Orthorhombic LiAgScAlSe4 from first principles

This crystal was modelled from LiAgAl2Se4 (I-4; itself a constructed crystal) by replacing 50% of the Al by Sc in an ordered pattern, then rearranging the Al and Ag atoms into a pattern of space group Ama2.

Structure relaxed by HSE06 in the program VASP. Relaxed separately: r2SCAN (VASP) and the machine-learned potential PET-MAD-S 1.6.

Computing times, on virtual CPUs of a shared Intel Xeon server
Method | k-points | One run
HSE06 (VASP) | 2×2×2 | 5.5 min on 16 CPUs
r2SCAN (VASP) | 4×4×3 | 5.1 min on 4 CPUs
PBE0 (VASP) | 2×2×2 | 5.5 min on 12 CPUs
PET-MAD-S 1.6 | n/a | under 1 s on 1 CPU
One run is the wall time to compute the 16-atom cell from scratch, at fixed geometry with those k-points, plus any analysis of its bands, orbitals and charges, which differs between methods. Semilocal runs correct the energies, forces and stresses of HSE06 (VASP) for a coarse k-mesh, and a single run's time leaves them out.

The HSE06 k-mesh is coarse, which can put its gap about 0.05 eV off.

{"space_group": "Ama2 (No. 40)", "abc_angstrom": [8.21, 8.453, 11.848], "angles": [90, 90, 90], "sites": [["Li", "4b", 0.75, 0.2455, 0.2477], ["Sc", "4b", 0.25, 0.2418, 0.2535], ["Al", "4a", 0, 0, 0.0166], ["Ag", "4a", 0, 0, 0.492], ["Se", "4b", 0.25, 0.0001, 0.893], ["Se", "4b", 0.75, 0.0047, 0.3574], ["Se", "8c", 0.5005, 0.2392, 0.1199]]}

Property | HSE06 | r2SCAN | PET-MAD-S 1.6
Band gap (eV) | 1.32 | 0.82 | n/a
Formation energy (eV/atom) | −1.126 | −1.128 | −1.118
Volume per atom (Å³) | 25.69 | 25.52 | 25.63
Bulk modulus (GPa) | n/a | n/a | 39

In HSE06 the gap is direct in this ordered cell; the valence edge is mainly Se p and Ag d. PBE0 typically makes a semiconductor's gap 0.5 eV too wide. The hybrid PBE0 in the program VASP disagrees on the band gap, giving 2.00 eV. PBEsol in the program Quantum ESPRESSO disagrees on the band gap, giving 0.47 eV.

At 0 K, PET-MAD-S 1.6 finds no imaginary vibration at the zone centre. In HSE06 another ordering, of space group C2, lies 78 meV/atom lower.